Relaxed structures: CoPt2

In CoPt2, the spins of the Co atoms were started parallel, alternating in sign from one plane of Co to the next, or absent. The atoms, the lattice and the sizes of the moments relaxed in each state.

CoPt2 (I41/amd), spins ferromagnetic, relaxed in PBEsol (VASP):
{"group": "I4_1/amd", "origin": 2, "cell": {"a": 3.791, "c": 22.842}, "sites": [["Co", "8e", 0, 0.25, 0.7887], ["Pt", "8e", 0, 0.25, 0.1262], ["Pt", "8e", 0, 0.25, 0.2897]]}

CoPt2 (I41/amd), spins alternating (110) planes, relaxed in PBEsol (VASP):
{"group": "I4_1/amd", "origin": 2, "cell": {"a": 3.79, "c": 22.823}, "sites": [["Co", "8e", 0, 0.25, 0.7907], ["Pt", "8e", 0, 0.25, 0.1257], ["Pt", "8e", 0, 0.25, 0.2899]]}

CoPt2 (I41/amd), no spin, relaxed in r2SCAN (VASP):
{"group": "I4_1/amd", "origin": 2, "cell": {"a": 3.791, "c": 22.877}, "sites": [["Co", "8e", 0, 0.25, 0.7886], ["Pt", "8e", 0, 0.25, 0.1256], ["Pt", "8e", 0, 0.25, 0.2896]]}

CoPt2 (I41/amd), no spin, relaxed in PBEsol (VASP):
{"group": "I4_1/amd", "origin": 2, "cell": {"a": 3.767, "c": 22.725}, "sites": [["Co", "8e", 0, 0.25, 0.789], ["Pt", "8e", 0, 0.25, 0.1254], ["Pt", "8e", 0, 0.25, 0.2897]]}
